Relaxed crystal structures

Mn3CoGe (P213), relaxed in r2SCAN:
{"group": "P2_13", "cell": {"a": 6.447}, "sites": [["Mn", "12b", 0.1239, 0.201, 0.4579], ["Co", "4a", 0.6831, 0.6831, 0.6831], ["Ge", "4a", 0.0677, 0.0677, 0.0677]]}

Mn3Ge (Pm-3n), relaxed in r2SCAN:
{"group": "Pm-3n", "cell": {"a": 4.822}, "sites": [["Ge", "2a", 0, 0, 0], ["Mn", "6c", 0.25, 0, 0.5]]}

Mn6CoGe (Amm2), relaxed in r2SCAN:
{"group": "Amm2", "cell": {"a": 4.301, "b": 5.903, "c": 8.673}, "sites": [["Mn", "2a", 0, 0, 0], ["Mn", "2b", 0.5, 0, 0.2718], ["Mn", "4d", 0, 0.2435, 0.2533], ["Mn", "4e", 0.5, 0.2464, 0.5133], ["Co", "2a", 0, 0, 0.5059], ["Ge", "2b", 0.5, 0, 0.7608]]}

Mn4Co (R-3m), relaxed in r2SCAN:
{"group": "R-3m", "cell": {"a": 4.226, "c": 12.908}, "sites": [["Mn", "6c", 0, 0, 0.2015], ["Mn", "6c", 0, 0, 0.3977], ["Co", "3a", 0, 0, 0]]}

Mn4Ge (C2/m), relaxed in r2SCAN:
{"group": "C2/m", "cell": {"a": 4.806, "b": 2.928, "c": 10.75, "beta": 91.21}, "sites": [["Mn", "4i", 0.2986, 0, 0.3977], ["Mn", "4i", 0.3277, 0, 0.8025], ["Ge", "2a", 0, 0, 0]]}
